Relaxed structures from a DFT study of the bcc W(110) / 15.8 O atoms per nm² / bcc W(110) junction

They can include metastable forms and reference structures, such as a clean host or a free molecule. Learned potentials proposed many of the starting structures, and made any amorphous part.

The stack (O9W80), relaxed in r2SCAN under constraints:
89
Lattice="7.7624 0 0 2.5875 7.3185 0 0 0 36" pbc="T T F"
W 3.881 0 6.5
W 1.294 0.915 6.5
W 6.469 1.83 6.5
W 3.881 2.744 6.5
W 1.294 3.659 6.5
W 6.469 4.574 6.5
W 3.881 5.489 6.5
W 9.056 6.404 6.5
W 0 0 8.741
W 5.175 0.915 8.741
W 2.587 1.83 8.741
W 7.762 2.744 8.741
W 5.175 3.659 8.741
W 2.587 4.574 8.741
W 7.762 5.489 8.741
W 5.175 6.404 8.741
W 3.877 0.001 10.985
W 1.292 0.915 10.989
W 6.468 1.83 10.982
W 3.88 2.744 10.984
W 1.299 3.662 10.987
W 6.467 4.577 10.986
W 3.88 5.492 10.987
W 9.053 6.404 10.988
W 5.164 0.921 13.22
W 2.59 1.846 13.247
W 7.757 2.748 13.198
W 5.168 3.682 13.207
W 2.574 4.574 13.234
W 7.747 5.496 13.241
W 5.17 6.424 13.248
W 10.343 7.307 13.224
W 6.423 1.87 15.316
W 1.214 0.969 15.396
W 9.009 3.642 15.448
W 6.441 4.574 15.419
W 3.868 5.502 15.448
W 3.928 0.084 15.509
W 3.947 2.795 15.491
W 9.017 6.352 15.514
O 5.452 6.022 16.685
O 2.979 6.857 16.709
O 3.766 1.509 17.104
O 1.304 2.319 17.07
O 3.826 4.101 17.14
O 9.136 4.894 17.104
O 7.753 6.849 17.103
O 6.712 1.424 17.526
O 6.751 4.036 17.499
W 5.054 0.879 18.701
W 2.494 1.768 18.719
W 7.804 5.491 18.693
W 7.747 0.007 18.787
W 7.728 2.744 18.762
W 5.13 3.736 18.812
W 2.595 4.594 18.76
W 5.129 6.443 18.893
W 1.249 0.911 21.001
W 6.426 1.822 20.959
W 3.839 2.73 20.961
W 9.034 3.655 20.975
W 6.456 4.558 20.984
W 3.853 5.478 21.01
W 9.028 6.403 20.968
W 6.443 7.311 20.989
W 5.15 0.902 23.224
W 2.563 1.813 23.223
W 7.734 2.73 23.222
W 5.149 3.642 23.219
W 2.558 4.552 23.222
W 7.738 5.474 23.222
W 5.15 6.386 23.227
W 10.322 7.304 23.223
W 1.268 0.897 25.467
W 6.443 1.811 25.467
W 3.856 2.726 25.467
W 9.03 3.641 25.467
W 6.443 4.556 25.467
W 3.856 5.471 25.467
W 9.03 6.386 25.467
W 6.443 7.3 25.467
W 5.149 0.897 27.708
W 2.562 1.811 27.708
W 7.737 2.726 27.708
W 5.149 3.641 27.708
W 2.562 4.556 27.708
W 7.737 5.471 27.708
W 5.149 6.386 27.708
W 10.324 7.3 27.708

The stack (O9W80), relaxed in r2SCAN under constraints:
89
Lattice="7.7624 0 0 2.5875 7.3185 0 0 0 36" pbc="T T F"
W 3.881 0 6.5
W 1.294 0.915 6.5
W 6.469 1.83 6.5
W 3.881 2.744 6.5
W 1.294 3.659 6.5
W 6.469 4.574 6.5
W 3.881 5.489 6.5
W 9.056 6.404 6.5
W 0 0 8.741
W 5.175 0.915 8.741
W 2.587 1.83 8.741
W 7.762 2.744 8.741
W 5.175 3.659 8.741
W 2.587 4.574 8.741
W 7.762 5.489 8.741
W 5.175 6.404 8.741
W 3.88 0.001 10.982
W 1.295 0.919 10.986
W 6.465 1.833 10.985
W 3.88 2.748 10.988
W 9.056 3.661 10.982
W 6.467 4.577 10.989
W 3.881 5.489 10.985
W 9.053 6.405 10.987
W 7.759 0.005 13.185
W 5.161 0.938 13.231
W 2.584 1.844 13.229
W 7.745 2.764 13.23
W 5.162 3.679 13.245
W 2.564 4.58 13.239
W 7.751 5.5 13.23
W 5.177 6.429 13.238
W 1.22 0.998 15.392
W 6.424 1.893 15.395
W 3.833 5.57 15.407
W 9.007 6.503 15.394
W 3.824 2.765 15.47
W 9.014 3.637 15.547
W 6.469 4.637 15.47
W 3.914 0.033 15.551
O 5.464 3.254 16.7
O 2.934 6.833 16.673
O 2.954 4.183 16.752
O 5.426 5.928 16.757
O 3.797 1.397 17.124
O 1.387 2.147 17.122
O 7.773 4.208 17.12
O 7.864 6.731 17.12
O 6.807 1.353 17.608
W 5.13 0.78 18.749
W 7.904 2.744 18.747
W 2.611 1.714 18.758
W 5.225 3.596 18.847
W 7.869 5.43 18.758
W 2.65 7.232 18.776
W 2.708 4.5 18.886
W 5.206 6.265 18.89
W 1.34 0.835 21.01
W 6.53 1.743 20.974
W 3.947 2.644 21.009
W 1.357 3.577 21.019
W 6.545 4.479 21.01
W 9.119 6.335 21.01
W 6.527 7.232 21.02
W 3.943 5.402 21.053
W 5.242 0.827 23.249
W 7.824 2.654 23.249
W 5.241 3.568 23.248
W 2.651 1.737 23.253
W 2.651 4.48 23.26
W 7.83 5.4 23.254
W 5.244 6.313 23.259
W 2.652 7.229 23.254
W 1.36 0.823 25.498
W 6.535 1.738 25.498
W 3.947 2.652 25.498
W 1.36 3.567 25.498
W 6.535 4.482 25.498
W 3.947 5.397 25.498
W 9.122 6.312 25.498
W 6.535 7.226 25.498
W 5.241 0.823 27.738
W 2.653 1.738 27.738
W 7.828 2.652 27.738
W 5.241 3.567 27.738
W 2.653 4.482 27.738
W 7.828 5.397 27.738
W 5.241 6.312 27.738
W 2.653 7.226 27.738

The stack (O9W80), relaxed in r2SCAN under constraints:
89
Lattice="7.7624 0 0 2.5875 7.3185 0 0 0 36" pbc="T T F"
W 3.881 0 6.5
W 1.294 0.915 6.5
W 6.469 1.83 6.5
W 3.881 2.744 6.5
W 1.294 3.659 6.5
W 6.469 4.574 6.5
W 3.881 5.489 6.5
W 9.056 6.404 6.5
W 0 0 8.741
W 5.175 0.915 8.741
W 2.587 1.83 8.741
W 7.762 2.744 8.741
W 5.175 3.659 8.741
W 2.587 4.574 8.741
W 7.762 5.489 8.741
W 5.175 6.404 8.741
W 3.882 0 10.985
W 1.294 0.914 10.982
W 6.47 1.829 10.989
W 3.885 2.743 10.985
W 1.297 3.658 10.988
W 6.47 4.571 10.987
W 3.883 5.486 10.986
W 9.051 6.4 10.987
W 5.172 0.898 13.247
W 2.598 1.823 13.221
W 7.769 2.756 13.224
W 5.18 3.638 13.248
W 2.602 4.566 13.241
W 7.775 5.488 13.234
W 5.182 6.38 13.207
W 2.592 7.314 13.199
W 1.34 0.874 15.316
W 6.547 1.774 15.397
W 6.482 4.56 15.449
W 3.908 5.488 15.421
W 9.102 6.419 15.449
W 3.835 2.66 15.511
W 1.332 3.709 15.515
W 6.403 7.267 15.492
O 7.371 3.204 16.709
O 4.898 4.04 16.686
O 6.458 0.425 17.071
O 3.996 1.235 17.105
O 2.596 3.213 17.104
O 8.976 5.167 17.104
O 6.524 5.961 17.141
O 1.051 1.32 17.526
O 3.6 6.026 17.501
W 5.268 0.976 18.719
W 2.708 1.864 18.701
W 2.546 4.571 18.693
W 0.034 0 18.762
W 7.778 2.737 18.788
W 7.755 5.468 18.76
W 5.221 6.326 18.813
W 5.22 3.619 18.894
W 3.923 0.014 20.962
W 1.336 0.921 20.96
W 6.513 1.833 21.002
W 3.907 2.751 20.99
W 1.322 3.659 20.969
W 6.497 4.584 21.011
W 3.894 5.504 20.985
W 9.078 6.407 20.975
W 0.028 0.014 23.222
W 5.199 0.931 23.224
W 2.612 1.842 23.224
W 7.79 2.758 23.223
W 5.199 3.676 23.227
W 2.611 4.588 23.223
W 7.792 5.51 23.222
W 5.2 6.42 23.22
W 3.906 0.017 25.468
W 1.319 0.932 25.468
W 6.494 1.847 25.468
W 3.906 2.762 25.468
W 1.319 3.676 25.468
W 6.494 4.591 25.468
W 3.906 5.506 25.468
W 9.081 6.421 25.468
W 0.025 0.017 27.709
W 5.2 0.932 27.709
W 2.612 1.847 27.709
W 7.787 2.762 27.709
W 5.2 3.676 27.709
W 2.612 4.591 27.709
W 7.787 5.506 27.709
W 5.2 6.421 27.709

The stack (O9W80), relaxed in r2SCAN under constraints:
89
Lattice="7.7624 0 0 2.5875 7.3185 0 0 0 36" pbc="T T F"
W 3.881 0 6.5
W 1.294 0.915 6.5
W 6.469 1.83 6.5
W 3.881 2.744 6.5
W 1.294 3.659 6.5
W 6.469 4.574 6.5
W 3.881 5.489 6.5
W 9.056 6.404 6.5
W 0 0 8.741
W 5.175 0.915 8.741
W 2.587 1.83 8.741
W 7.762 2.744 8.741
W 5.175 3.659 8.741
W 2.587 4.574 8.741
W 7.762 5.489 8.741
W 5.175 6.404 8.741
W 1.299 0.91 10.984
W 6.47 1.826 10.98
W 3.883 2.737 10.984
W 1.295 3.657 10.979
W 6.468 4.573 10.982
W 3.885 5.485 10.981
W 9.058 6.404 10.982
W 6.472 7.313 10.989
W 2.605 1.802 13.234
W 7.786 2.725 13.214
W 5.192 3.628 13.227
W 2.594 4.544 13.214
W 7.778 5.464 13.237
W 2.608 7.29 13.226
W 5.187 0.882 13.254
W 5.199 6.379 13.254
W 6.594 1.736 15.434
W 3.923 5.336 15.434
W 1.37 0.788 15.461
W 3.973 2.629 15.461
W 1.389 3.519 15.467
W 6.555 4.454 15.455
W 9.136 6.28 15.455
W 6.55 7.202 15.516
O 7.512 5.839 16.721
O 7.438 0.442 16.769
O 5.071 1.533 16.755
O 2.29 2.245 16.807
O 7.471 3.184 16.774
O 4.863 4.108 16.768
O 2.265 4.991 16.774
O 4.619 6.703 16.756
O 3.775 0.143 18.011
W 7.435 0.441 18.905
W 4.96 1.462 18.914
W 2.241 2.316 18.918
W 7.46 3.202 18.928
W 4.864 4.11 18.906
W 2.248 5.006 18.927
W 7.443 5.934 18.917
W 4.723 6.781 18.913
W 0.97 1.364 21.131
W 3.56 3.195 21.131
W 8.732 4.11 21.146
W 6.142 5.043 21.123
W 8.716 6.862 21.124
W 3.547 0.464 21.153
W 6.161 2.301 21.151
W 3.531 5.932 21.151
W 7.433 0.455 23.379
W 4.847 1.372 23.372
W 2.259 2.287 23.376
W 7.436 3.201 23.374
W 4.849 4.116 23.378
W 2.259 5.029 23.375
W 7.435 5.944 23.373
W 4.846 6.86 23.372
W 3.553 0.456 25.617
W 0.966 1.371 25.617
W 6.141 2.286 25.617
W 3.553 3.201 25.617
W 8.728 4.116 25.617
W 6.141 5.03 25.617
W 3.553 5.945 25.617
W 8.728 6.86 25.617
W 7.434 0.456 27.858
W 4.847 1.371 27.858
W 2.259 2.286 27.858
W 7.434 3.201 27.858
W 4.847 4.116 27.858
W 2.259 5.03 27.858
W 7.434 5.945 27.858
W 4.847 6.86 27.858

The stack (O9W78), relaxed in r2SCAN under constraints:
87
Lattice="7.7624 0 0 2.5875 7.3185 0 0 0 36" pbc="T T F"
W 3.881 0 6.5
W 1.294 0.915 6.5
W 6.469 1.83 6.5
W 3.881 2.744 6.5
W 1.294 3.659 6.5
W 6.469 4.574 6.5
W 3.881 5.489 6.5
W 9.056 6.404 6.5
W 0 0 8.741
W 5.175 0.915 8.741
W 2.587 1.83 8.741
W 7.762 2.744 8.741
W 5.175 3.659 8.741
W 2.587 4.574 8.741
W 7.762 5.489 8.741
W 5.175 6.404 8.741
W 3.884 0.004 10.984
W 1.294 0.916 10.983
W 6.467 1.831 10.983
W 3.878 2.748 10.982
W 9.053 3.658 10.983
W 6.468 4.576 10.982
W 3.884 5.49 10.983
W 9.06 6.402 10.983
W 7.748 0.014 13.216
W 5.17 0.914 13.211
W 2.594 1.828 13.22
W 7.764 2.742 13.21
W 5.182 3.642 13.222
W 2.591 4.575 13.213
W 7.756 5.498 13.206
W 5.166 6.41 13.202
W 1.31 3.68 15.385
W 6.462 4.59 15.39
W 3.858 5.49 15.39
W 1.315 0.929 15.459
W 3.917 2.742 15.519
W 9.021 6.409 15.476
W 6.439 7.297 15.462
W 6.51 1.842 15.596
O 1.478 0.971 17.441
O 6.766 2.015 17.42
O 1.374 3.648 17.449
O 6.314 7.159 17.431
O 3.933 2.764 17.502
O 6.506 4.586 17.505
O 3.787 5.5 17.499
O 8.898 6.291 17.492
W 2.244 2.342 18.793
W 7.447 3.275 18.779
W 4.775 4.155 18.789
W 2.156 5.123 18.785
W 7.298 6.071 18.765
W 4.687 6.935 18.774
O 5.261 0.587 19.642
W 3.56 0.464 20.912
W 6.109 2.207 20.866
W 0.957 1.362 20.953
W 3.544 3.203 20.982
W 8.711 4.086 21.001
W 6.119 4.998 20.978
W 3.544 5.949 20.973
W 8.762 6.755 21.064
W 7.441 0.405 23.212
W 4.85 1.321 23.208
W 2.261 2.225 23.207
W 7.43 3.143 23.211
W 4.864 4.057 23.212
W 2.276 4.96 23.236
W 7.441 5.897 23.208
W 4.854 6.809 23.212
W 3.566 0.397 25.458
W 0.979 1.312 25.458
W 6.154 2.227 25.458
W 3.566 3.142 25.458
W 8.741 4.057 25.458
W 6.154 4.971 25.458
W 3.566 5.886 25.458
W 8.741 6.801 25.458
W 7.447 0.397 27.699
W 4.86 1.312 27.699
W 2.272 2.227 27.699
W 7.447 3.142 27.699
W 4.86 4.057 27.699
W 2.272 4.971 27.699
W 7.447 5.886 27.699
W 4.86 6.801 27.699

The stack (O9W79), relaxed in r2SCAN under constraints:
88
Lattice="7.7624 0 0 2.5875 7.3185 0 0 0 36" pbc="T T F"
W 3.881 0 6.5
W 1.294 0.915 6.5
W 6.469 1.83 6.5
W 3.881 2.744 6.5
W 1.294 3.659 6.5
W 6.469 4.574 6.5
W 3.881 5.489 6.5
W 9.056 6.404 6.5
W 0 0 8.741
W 5.175 0.915 8.741
W 2.587 1.83 8.741
W 7.762 2.744 8.741
W 5.175 3.659 8.741
W 2.587 4.574 8.741
W 7.762 5.489 8.741
W 5.175 6.404 8.741
W 3.886 0.008 10.982
W 1.292 0.917 10.995
W 6.47 1.831 10.979
W 3.875 2.741 10.991
W 9.055 3.659 10.978
W 6.468 4.574 10.979
W 3.872 5.486 10.98
W 9.062 6.407 10.991
W 5.18 0.934 13.223
W 7.769 2.738 13.243
W 5.159 3.673 13.2
W 2.569 4.576 13.222
W 7.755 5.508 13.2
W 5.156 6.43 13.208
W 7.761 0.011 13.266
W 2.577 1.835 13.268
W 3.843 0.102 15.35
W 6.39 4.685 15.38
W 3.8 5.559 15.352
W 6.486 1.91 15.453
W 3.888 2.822 15.487
W 8.978 3.673 15.454
W 8.983 6.421 15.488
O 5.444 6.025 16.573
O 7.972 2.449 16.753
O 5.543 3.326 16.753
O 7.953 5.033 16.754
O 6.381 0.523 17.032
O 3.903 1.277 17.003
O 2.556 3.307 17.032
O 2.669 5.894 17.004
O 1.622 0.449 17.719
W 5.153 0.819 18.684
W 2.71 1.873 18.692
W 2.688 4.564 18.684
W 10.266 7.215 18.693
W 7.796 2.701 18.758
W 5.271 3.62 18.836
W 7.765 5.383 18.837
W 5.217 6.345 18.771
W 1.324 0.87 20.939
W 6.505 1.757 20.953
W 3.917 2.695 20.964
W 1.35 3.6 20.954
W 6.511 4.511 21.008
W 3.918 5.451 20.962
W 9.09 6.351 20.965
W 6.491 7.272 20.962
W 5.214 0.857 23.2
W 2.625 1.773 23.199
W 7.803 2.686 23.198
W 5.214 3.597 23.21
W 2.628 4.517 23.2
W 7.808 5.431 23.21
W 5.215 6.346 23.203
W 2.628 7.263 23.199
W 1.334 0.856 25.446
W 6.509 1.77 25.446
W 3.922 2.685 25.446
W 1.334 3.6 25.446
W 6.509 4.515 25.446
W 3.922 5.43 25.446
W 9.097 6.344 25.446
W 6.509 7.259 25.446
W 5.216 0.856 27.687
W 2.628 1.77 27.687
W 7.803 2.685 27.687
W 5.216 3.6 27.687
W 2.628 4.515 27.687
W 7.803 5.43 27.687
W 5.216 6.344 27.687
W 2.628 7.259 27.687

The stack (O9W79), relaxed in r2SCAN under constraints:
88
Lattice="7.7624 0 0 2.5875 7.3185 0 0 0 36" pbc="T T F"
W 3.881 0 6.5
W 1.294 0.915 6.5
W 6.469 1.83 6.5
W 3.881 2.744 6.5
W 1.294 3.659 6.5
W 6.469 4.574 6.5
W 3.881 5.489 6.5
W 9.056 6.404 6.5
W 0 0 8.741
W 5.175 0.915 8.741
W 2.587 1.83 8.741
W 7.762 2.744 8.741
W 5.175 3.659 8.741
W 2.587 4.574 8.741
W 7.762 5.489 8.741
W 5.175 6.404 8.741
W 3.886 0.002 11
W 1.294 0.916 10.975
W 6.46 1.824 10.985
W 3.89 2.743 10.983
W 1.301 3.665 10.97
W 6.471 4.574 10.974
W 3.894 5.497 10.992
W 9.058 6.412 10.984
W 7.76 0 13.225
W 2.572 1.814 13.202
W 7.778 2.753 13.174
W 5.177 3.654 13.224
W 2.596 4.578 13.188
W 7.744 5.477 13.202
W 5.153 0.899 13.296
W 5.172 6.399 13.252
O 5.005 0.796 15.446
W 1.301 0.949 15.428
W 6.649 1.952 15.376
W 3.867 2.736 15.361
W 1.35 3.692 15.404
W 6.506 4.566 15.427
W 3.833 5.447 15.408
W 9.043 6.39 15.363
O 1.327 0.947 17.501
O 6.494 1.876 17.52
O 3.892 2.759 17.521
O 1.313 3.702 17.527
O 6.479 4.649 17.494
O 3.905 5.545 17.498
O 9.042 6.445 17.51
O 3.869 0.011 17.658
W 5.555 0.399 18.831
W 8.159 2.229 18.83
W 5.574 3.145 18.836
W 2.991 4.06 18.831
W 8.171 4.971 18.845
W 5.575 5.895 18.848
W 2.982 6.8 18.831
W 2.98 1.32 18.867
W 1.617 0.5 21.067
W 6.798 1.42 21.06
W 4.212 2.335 21.065
W 1.621 3.251 21.063
W 6.798 4.16 21.062
W 4.207 5.076 21.066
W 9.381 5.994 21.058
W 6.795 6.907 21.072
W 5.488 0.528 23.314
W 2.897 1.445 23.316
W 8.073 2.358 23.314
W 5.486 3.272 23.314
W 2.897 4.189 23.313
W 8.072 5.102 23.314
W 5.484 6.015 23.317
W 2.899 6.932 23.314
W 1.602 0.532 25.556
W 6.777 1.447 25.556
W 4.189 2.362 25.556
W 1.602 3.277 25.556
W 6.777 4.191 25.556
W 4.189 5.106 25.556
W 9.364 6.021 25.556
W 6.777 6.936 25.556
W 5.483 0.532 27.797
W 2.895 1.447 27.797
W 8.07 2.362 27.797
W 5.483 3.277 27.797
W 2.895 4.191 27.797
W 8.07 5.106 27.797
W 5.483 6.021 27.797
W 2.895 6.936 27.797

The stack (O9W79), relaxed in r2SCAN under constraints:
88
Lattice="7.7624 0 0 2.5875 7.3185 0 0 0 36" pbc="T T F"
W 3.881 0 6.5
W 1.294 0.915 6.5
W 6.469 1.83 6.5
W 3.881 2.744 6.5
W 1.294 3.659 6.5
W 6.469 4.574 6.5
W 3.881 5.489 6.5
W 9.056 6.404 6.5
W 0 0 8.741
W 5.175 0.915 8.741
W 2.587 1.83 8.741
W 7.762 2.744 8.741
W 5.175 3.659 8.741
W 2.587 4.574 8.741
W 7.762 5.489 8.741
W 5.175 6.404 8.741
W 1.289 0.909 10.98
W 6.461 1.824 10.993
W 3.891 2.758 10.979
W 1.292 3.654 10.98
W 6.467 4.578 10.99
W 3.88 5.49 10.987
W 9.051 6.398 10.981
W 6.462 7.317 10.996
W 5.172 0.906 13.231
W 2.619 1.854 13.183
W 7.752 2.748 13.194
W 5.172 3.669 13.239
W 2.562 4.573 13.222
W 7.782 5.502 13.248
W 5.192 6.409 13.243
W 2.596 7.305 13.214
W 1.409 0.875 15.271
W 6.535 1.804 15.366
W 3.852 2.734 15.382
O 5.361 6.624 15.351
W 1.278 3.474 15.479
W 6.42 4.807 15.525
W 3.704 5.336 15.489
W 8.99 6.447 15.529
O 7.168 3.29 16.631
O 7.612 5.795 16.853
O 6.331 0.719 17.073
O 2.509 5.924 17.127
O 5.044 5.056 17.152
O 4.146 2.366 17.427
O 1.598 0.605 17.459
O 1.619 3.347 17.576
W 7.617 0.145 18.665
W 5.107 1.133 18.813
W 2.49 1.979 18.805
W 7.608 3.047 18.787
W 5.029 3.842 18.816
W 5.054 6.56 18.832
W 2.389 4.802 18.859
W 7.578 5.747 18.899
W 3.764 0.188 21.033
W 1.167 1.101 20.991
W 6.354 2.008 20.994
W 3.757 2.927 21.034
W 8.929 3.84 21.041
W 3.768 5.687 21.007
W 8.942 6.601 21.038
W 6.337 4.751 21.057
W 7.652 0.183 23.255
W 5.063 1.095 23.268
W 2.469 2.007 23.263
W 7.649 2.922 23.272
W 5.057 3.833 23.26
W 2.471 4.753 23.274
W 7.649 5.666 23.269
W 5.059 6.583 23.266
W 3.767 0.178 25.511
W 1.18 1.093 25.511
W 6.355 2.007 25.511
W 3.767 2.922 25.511
W 8.942 3.837 25.511
W 6.355 4.752 25.511
W 3.767 5.667 25.511
W 8.942 6.581 25.511
W 7.648 0.178 27.752
W 5.061 1.093 27.752
W 2.473 2.007 27.752
W 7.648 2.922 27.752
W 5.061 3.837 27.752
W 2.473 4.752 27.752
W 7.648 5.667 27.752
W 5.061 6.581 27.752

The stack (O9W80), relaxed in r2SCAN under constraints:
89
Lattice="7.7624 0 0 2.5875 7.3185 0 0 0 36" pbc="T T F"
W 3.881 0 6.5
W 1.294 0.915 6.5
W 6.469 1.83 6.5
W 3.881 2.744 6.5
W 1.294 3.659 6.5
W 6.469 4.574 6.5
W 3.881 5.489 6.5
W 9.056 6.404 6.5
W 0 0 8.741
W 5.175 0.915 8.741
W 2.587 1.83 8.741
W 7.762 2.744 8.741
W 5.175 3.659 8.741
W 2.587 4.574 8.741
W 7.762 5.489 8.741
W 5.175 6.404 8.741
W 3.88 0.003 10.988
W 1.297 0.922 10.975
W 6.47 1.836 10.99
W 3.882 2.747 10.985
W 1.298 3.655 10.987
W 6.469 4.569 10.971
W 3.887 5.489 10.99
W 9.058 6.41 10.987
W 7.766 0.016 13.227
W 5.143 0.938 13.23
W 2.57 1.848 13.245
W 7.743 2.735 13.235
W 5.181 3.667 13.243
W 2.603 4.561 13.212
W 7.782 5.467 13.202
W 5.169 6.403 13.199
W 9.067 6.44 15.286
W 6.487 7.236 15.364
W 1.299 0.957 15.52
W 6.465 1.838 15.533
W 3.923 2.824 15.483
W 8.936 3.68 15.501
W 6.459 4.588 15.452
W 3.934 5.558 15.478
O 2.211 5.15 16.472
O 3.097 1.244 16.596
O 5.453 0.208 16.674
O 3.932 3.183 17.567
O 6.413 4.748 17.629
O 1.051 1.01 17.661
O 6.493 2.083 17.653
O 8.8 3.644 17.651
O 4.06 5.824 17.651
W 5.528 0.48 18.846
W 2.974 1.389 18.814
W 5.462 3.25 18.941
W 2.845 4.273 18.868
W 8.044 5.109 18.945
W 8.06 2.32 18.983
W 5.568 6.065 18.962
W 2.933 6.931 18.976
W 1.606 0.582 21.126
W 4.176 2.41 21.108
W 1.616 3.334 21.127
W 6.783 4.255 21.137
W 4.195 5.158 21.123
W 6.757 1.489 21.167
W 9.352 6.082 21.171
W 6.789 7.009 21.163
W 5.463 0.61 23.393
W 2.88 1.518 23.392
W 8.056 2.431 23.38
W 5.463 3.348 23.391
W 2.882 4.254 23.384
W 8.058 5.176 23.395
W 5.466 6.091 23.381
W 2.882 7.002 23.389
W 1.587 0.608 25.632
W 6.762 1.523 25.632
W 4.175 2.437 25.632
W 1.587 3.352 25.632
W 6.762 4.267 25.632
W 4.175 5.182 25.632
W 9.35 6.097 25.632
W 6.762 7.011 25.632
W 5.468 0.608 27.872
W 2.881 1.523 27.872
W 8.056 2.437 27.872
W 5.468 3.352 27.872
W 2.881 4.267 27.872
W 8.056 5.182 27.872
W 5.468 6.097 27.872
W 2.881 7.011 27.872

The stack (O9W79), relaxed in r2SCAN under constraints:
88
Lattice="7.7624 0 0 2.5875 7.3185 0 0 0 36" pbc="T T F"
W 3.881 0 6.5
W 1.294 0.915 6.5
W 6.469 1.83 6.5
W 3.881 2.744 6.5
W 1.294 3.659 6.5
W 6.469 4.574 6.5
W 3.881 5.489 6.5
W 9.056 6.404 6.5
W 0 0 8.741
W 5.175 0.915 8.741
W 2.587 1.83 8.741
W 7.762 2.744 8.741
W 5.175 3.659 8.741
W 2.587 4.574 8.741
W 7.762 5.489 8.741
W 5.175 6.404 8.741
W 1.296 0.915 10.984
W 6.469 1.83 10.978
W 3.88 2.741 10.983
W 1.293 3.66 10.984
W 6.467 4.573 10.987
W 3.881 5.488 10.977
W 9.056 6.405 10.987
W 6.47 7.315 10.978
W 0.013 0.012 13.203
W 5.171 0.92 13.232
W 2.598 1.813 13.2
W 7.772 2.745 13.231
W 5.157 3.651 13.203
W 2.584 4.565 13.227
W 7.752 5.502 13.204
W 5.171 6.408 13.231
W 6.478 1.828 15.436
W 1.35 3.583 15.412
W 6.374 4.53 15.42
W 3.881 5.481 15.437
W 9.126 6.475 15.418
W 3.836 0.065 15.513
W 1.285 0.898 15.499
W 3.895 2.744 15.5
O 8.08 5.039 16.313
O 1.114 0.834 17.512
O 6.416 1.831 17.53
O 4.015 2.886 17.51
O 3.898 5.539 17.529
O 6.51 7.26 17.53
O 6.274 4.5 17.55
O 9.188 6.562 17.552
O 1.433 3.46 17.657
W 5.502 0.37 18.838
W 8.162 2.14 18.848
W 3.022 3.996 18.847
W 8.178 4.906 18.805
W 5.577 5.911 18.838
W 5.571 3.109 18.866
W 2.976 6.76 18.867
W 1.639 0.445 21.048
W 4.211 2.263 21.048
W 1.642 3.168 21.035
W 6.827 4.1 21.05
W 6.801 1.343 21.062
W 4.229 5.014 21.063
W 9.385 5.908 21.051
W 6.792 6.861 21.053
W 5.502 0.451 23.305
W 2.913 1.371 23.299
W 8.083 2.282 23.298
W 5.497 3.195 23.291
W 2.917 4.119 23.3
W 8.089 5.029 23.298
W 5.503 5.941 23.306
W 2.92 6.862 23.292
W 1.618 0.457 25.542
W 6.793 1.372 25.542
W 4.206 2.287 25.542
W 1.618 3.201 25.542
W 6.793 4.116 25.542
W 4.206 5.031 25.542
W 9.381 5.946 25.542
W 6.793 6.861 25.542
W 5.499 0.457 27.783
W 2.912 1.372 27.783
W 8.087 2.287 27.783
W 5.499 3.201 27.783
W 2.912 4.116 27.783
W 8.087 5.031 27.783
W 5.499 5.946 27.783
W 2.912 6.861 27.783

The stack (O9W80), relaxed in r2SCAN under constraints:
89
Lattice="7.7624 0 0 2.5875 7.3185 0 0 0 36" pbc="T T F"
W 3.881 0 6.5
W 1.294 0.915 6.5
W 6.469 1.83 6.5
W 3.881 2.744 6.5
W 1.294 3.659 6.5
W 6.469 4.574 6.5
W 3.881 5.489 6.5
W 9.056 6.404 6.5
W 0 0 8.741
W 5.175 0.915 8.741
W 2.587 1.83 8.741
W 7.762 2.744 8.741
W 5.175 3.659 8.741
W 2.587 4.574 8.741
W 7.762 5.489 8.741
W 5.175 6.404 8.741
W 1.294 0.913 10.981
W 6.471 1.828 10.98
W 3.884 2.739 10.991
W 1.294 3.656 10.979
W 6.473 4.568 10.985
W 3.885 5.487 10.982
W 9.06 6.398 10.992
W 6.47 7.314 10.982
W 5.19 0.877 13.241
W 2.581 1.796 13.221
W 7.775 2.726 13.246
W 5.197 3.638 13.23
W 2.617 4.547 13.241
W 7.774 5.461 13.23
W 5.188 6.384 13.225
W 2.62 7.311 13.222
W 3.909 2.587 15.412
W 3.918 5.379 15.417
W 9.191 6.323 15.412
W 6.559 7.247 15.415
W 6.549 1.779 15.451
W 1.313 3.566 15.451
W 6.489 4.543 15.527
W 1.405 0.757 15.593
O 7.271 0.417 16.743
O 2.354 2.433 16.743
O 4.684 3.954 16.7
O 7.644 6.047 16.701
O 4.833 1.357 16.76
O 7.417 3.229 16.834
O 2.282 5.041 16.761
O 1.531 0.582 17.804
O 5.84 5.457 17.922
W 7.499 0.344 18.882
W 4.924 1.279 18.915
W 2.348 2.19 18.886
W 4.848 3.977 18.888
W 2.322 4.93 18.913
W 7.569 5.905 18.886
W 7.497 3.111 18.965
W 4.948 6.722 19.139
W 6.207 2.179 21.141
W 8.81 4.02 21.141
W 3.64 0.354 21.163
W 1.028 1.288 21.169
W 3.621 3.092 21.158
W 6.239 4.896 21.19
W 3.624 5.832 21.162
W 8.813 6.762 21.159
W 7.507 0.353 23.392
W 4.927 1.269 23.411
W 2.335 2.186 23.392
W 7.513 3.094 23.404
W 4.923 4.005 23.393
W 2.333 4.923 23.412
W 7.517 5.84 23.393
W 4.923 6.757 23.4
W 3.63 0.351 25.642
W 1.043 1.266 25.642
W 6.218 2.181 25.642
W 3.63 3.096 25.642
W 8.805 4.011 25.642
W 6.218 4.926 25.642
W 3.63 5.84 25.642
W 8.805 6.755 25.642
W 7.512 0.351 27.883
W 4.924 1.266 27.883
W 2.337 2.181 27.883
W 7.512 3.096 27.883
W 4.924 4.011 27.883
W 2.337 4.926 27.883
W 7.512 5.84 27.883
W 4.924 6.755 27.883
